Relaxed structures: CdPdAu6

Hydrostatic pressure was applied to CdPdAu6. The atoms and the lattice relaxed at each pressure.

CdPdAu6 (I4/mmm), relaxed in rVV10 (VASP):
{"group": "I4/mmm", "cell": {"a": 4.176, "c": 16.949}, "sites": [["Au", "4e", 0, 0, 0.2521], ["Au", "8g", 0, 0.5, 0.1233], ["Cd", "2a", 0, 0, 0], ["Pd", "2b", 0, 0, 0.5]]}

CdPdAu6 (I4/mmm), relaxed in r2SCAN+SOC (our DFT code):
{"group": "I4/mmm", "cell": {"a": 4.063, "c": 16.716}, "sites": [["Au", "4e", 0, 0, 0.2523], ["Au", "8g", 0, 0.5, 0.1238], ["Cd", "2a", 0, 0, 0], ["Pd", "2b", 0, 0, 0.5]]}

CdPdAu6 (I4/mmm), relaxed in MS-B86bl (VASP):
{"group": "I4/mmm", "cell": {"a": 4.048, "c": 16.638}, "sites": [["Au", "4e", 0, 0, 0.2521], ["Au", "8g", 0, 0.5, 0.1243], ["Cd", "2a", 0, 0, 0], ["Pd", "2b", 0, 0, 0.5]]}

CdPdAu6 (I4/mmm), relaxed in LDA (SIESTA):
{"group": "I4/mmm", "cell": {"a": 4.027, "c": 16.376}, "sites": [["Au", "4e", 0, 0, 0.2513], ["Au", "8g", 0, 0.5, 0.1233], ["Cd", "2a", 0, 0, 0], ["Pd", "2b", 0, 0, 0.5]]}

CdPdAu6 (I4/mmm), at 2 GPa, relaxed in r2SCAN (our DFT code):
{"group": "I4/mmm", "cell": {"a": 4.065, "c": 16.617}, "sites": [["Au", "4e", 0, 0, 0.2521], ["Au", "8g", 0, 0.5, 0.1234], ["Cd", "2a", 0, 0, 0], ["Pd", "2b", 0, 0, 0.5]]}

CdPdAu6 (I4/mmm), at 2 GPa, relaxed in PBEsol (our DFT code):
{"group": "I4/mmm", "cell": {"a": 4.023, "c": 16.493}, "sites": [["Au", "4e", 0, 0, 0.2517], ["Au", "8g", 0, 0.5, 0.1237], ["Cd", "2a", 0, 0, 0], ["Pd", "2b", 0, 0, 0.5]]}

CdPdAu6 (I4/mmm), at 2 GPa, relaxed in rVV10 (VASP):
{"group": "I4/mmm", "cell": {"a": 4.155, "c": 16.87}, "sites": [["Au", "4e", 0, 0, 0.2519], ["Au", "8g", 0, 0.5, 0.1233], ["Cd", "2a", 0, 0, 0], ["Pd", "2b", 0, 0, 0.5]]}

CdPdAu6 (I4/mmm), at 2 GPa, relaxed in r2SCAN+SOC (our DFT code):
{"group": "I4/mmm", "cell": {"a": 4.045, "c": 16.653}, "sites": [["Au", "4e", 0, 0, 0.2521], ["Au", "8g", 0, 0.5, 0.1237], ["Cd", "2a", 0, 0, 0], ["Pd", "2b", 0, 0, 0.5]]}

CdPdAu6 (I4/mmm), at 2 GPa, relaxed in MS-B86bl (VASP):
{"group": "I4/mmm", "cell": {"a": 4.03, "c": 16.576}, "sites": [["Au", "4e", 0, 0, 0.2519], ["Au", "8g", 0, 0.5, 0.1243], ["Cd", "2a", 0, 0, 0], ["Pd", "2b", 0, 0, 0.5]]}

CdPdAu6 (I4/mmm), at 2 GPa, relaxed in HSE06 (our DFT code):
{"group": "I4/mmm", "cell": {"a": 4.08, "c": 16.54}, "sites": [["Au", "4e", 0, 0, 0.2516], ["Au", "8g", 0, 0.5, 0.1241], ["Cd", "2a", 0, 0, 0], ["Pd", "2b", 0, 0, 0.5]]}

CdPdAu6 (I4/mmm), at 2 GPa, relaxed in LDA (SIESTA):
{"group": "I4/mmm", "cell": {"a": 4.014, "c": 16.302}, "sites": [["Au", "4e", 0, 0, 0.2512], ["Au", "8g", 0, 0.5, 0.1233], ["Cd", "2a", 0, 0, 0], ["Pd", "2b", 0, 0, 0.5]]}

CdPdAu6 (I4/mmm), at 4 GPa, relaxed in r2SCAN (our DFT code):
{"group": "I4/mmm", "cell": {"a": 4.047, "c": 16.556}, "sites": [["Au", "4e", 0, 0, 0.252], ["Au", "8g", 0, 0.5, 0.1233], ["Cd", "2a", 0, 0, 0], ["Pd", "2b", 0, 0, 0.5]]}

CdPdAu6 (I4/mmm), at 4 GPa, relaxed in PBEsol (our DFT code):
{"group": "I4/mmm", "cell": {"a": 4.008, "c": 16.433}, "sites": [["Au", "4e", 0, 0, 0.2516], ["Au", "8g", 0, 0.5, 0.1237], ["Cd", "2a", 0, 0, 0], ["Pd", "2b", 0, 0, 0.5]]}

CdPdAu6 (I4/mmm), at 4 GPa, relaxed in rVV10 (VASP):
{"group": "I4/mmm", "cell": {"a": 4.135, "c": 16.798}, "sites": [["Au", "4e", 0, 0, 0.2518], ["Au", "8g", 0, 0.5, 0.1233], ["Cd", "2a", 0, 0, 0], ["Pd", "2b", 0, 0, 0.5]]}

CdPdAu6 (I4/mmm), at 4 GPa, relaxed in r2SCAN+SOC (our DFT code):
{"group": "I4/mmm", "cell": {"a": 4.028, "c": 16.596}, "sites": [["Au", "4e", 0, 0, 0.252], ["Au", "8g", 0, 0.5, 0.1237], ["Cd", "2a", 0, 0, 0], ["Pd", "2b", 0, 0, 0.5]]}

CdPdAu6 (I4/mmm), at 4 GPa, relaxed in MS-B86bl (VASP):
{"group": "I4/mmm", "cell": {"a": 4.014, "c": 16.517}, "sites": [["Au", "4e", 0, 0, 0.2518], ["Au", "8g", 0, 0.5, 0.1242], ["Cd", "2a", 0, 0, 0], ["Pd", "2b", 0, 0, 0.5]]}

CdPdAu6 (I4/mmm), at 4 GPa, relaxed in HSE06 (our DFT code):
{"group": "I4/mmm", "cell": {"a": 4.063, "c": 16.466}, "sites": [["Au", "4e", 0, 0, 0.2515], ["Au", "8g", 0, 0.5, 0.124], ["Cd", "2a", 0, 0, 0], ["Pd", "2b", 0, 0, 0.5]]}

CdPdAu6 (I4/mmm), at 4 GPa, relaxed in LDA (SIESTA):
{"group": "I4/mmm", "cell": {"a": 4.003, "c": 16.231}, "sites": [["Au", "4e", 0, 0, 0.2511], ["Au", "8g", 0, 0.5, 0.1231], ["Cd", "2a", 0, 0, 0], ["Pd", "2b", 0, 0, 0.5]]}

CdPdAu6 (I4/mmm), at 6 GPa, relaxed in r2SCAN (our DFT code):
{"group": "I4/mmm", "cell": {"a": 4.031, "c": 16.499}, "sites": [["Au", "4e", 0, 0, 0.2519], ["Au", "8g", 0, 0.5, 0.1233], ["Cd", "2a", 0, 0, 0], ["Pd", "2b", 0, 0, 0.5]]}

CdPdAu6 (I4/mmm), at 6 GPa, relaxed in PBEsol (our DFT code):
{"group": "I4/mmm", "cell": {"a": 3.994, "c": 16.376}, "sites": [["Au", "4e", 0, 0, 0.2516], ["Au", "8g", 0, 0.5, 0.1236], ["Cd", "2a", 0, 0, 0], ["Pd", "2b", 0, 0, 0.5]]}

CdPdAu6 (I4/mmm), at 6 GPa, relaxed in rVV10 (VASP):
{"group": "I4/mmm", "cell": {"a": 4.117, "c": 16.731}, "sites": [["Au", "4e", 0, 0, 0.2517], ["Au", "8g", 0, 0.5, 0.1233], ["Cd", "2a", 0, 0, 0], ["Pd", "2b", 0, 0, 0.5]]}

CdPdAu6 (I4/mmm), at 6 GPa, relaxed in r2SCAN+SOC (our DFT code):
{"group": "I4/mmm", "cell": {"a": 4.013, "c": 16.54}, "sites": [["Au", "4e", 0, 0, 0.2519], ["Au", "8g", 0, 0.5, 0.1236], ["Cd", "2a", 0, 0, 0], ["Pd", "2b", 0, 0, 0.5]]}

CdPdAu6 (I4/mmm), at 6 GPa, relaxed in MS-B86bl (VASP):
{"group": "I4/mmm", "cell": {"a": 3.999, "c": 16.462}, "sites": [["Au", "4e", 0, 0, 0.2518], ["Au", "8g", 0, 0.5, 0.1242], ["Cd", "2a", 0, 0, 0], ["Pd", "2b", 0, 0, 0.5]]}

CdPdAu6 (I4/mmm), at 6 GPa, relaxed in HSE06 (our DFT code):
{"group": "I4/mmm", "cell": {"a": 4.048, "c": 16.39}, "sites": [["Au", "4e", 0, 0, 0.2515], ["Au", "8g", 0, 0.5, 0.124], ["Cd", "2a", 0, 0, 0], ["Pd", "2b", 0, 0, 0.5]]}

CdPdAu6 (I4/mmm), at 6 GPa, relaxed in LDA (SIESTA):
{"group": "I4/mmm", "cell": {"a": 3.987, "c": 16.201}, "sites": [["Au", "4e", 0, 0, 0.2511], ["Au", "8g", 0, 0.5, 0.1231], ["Cd", "2a", 0, 0, 0], ["Pd", "2b", 0, 0, 0.5]]}
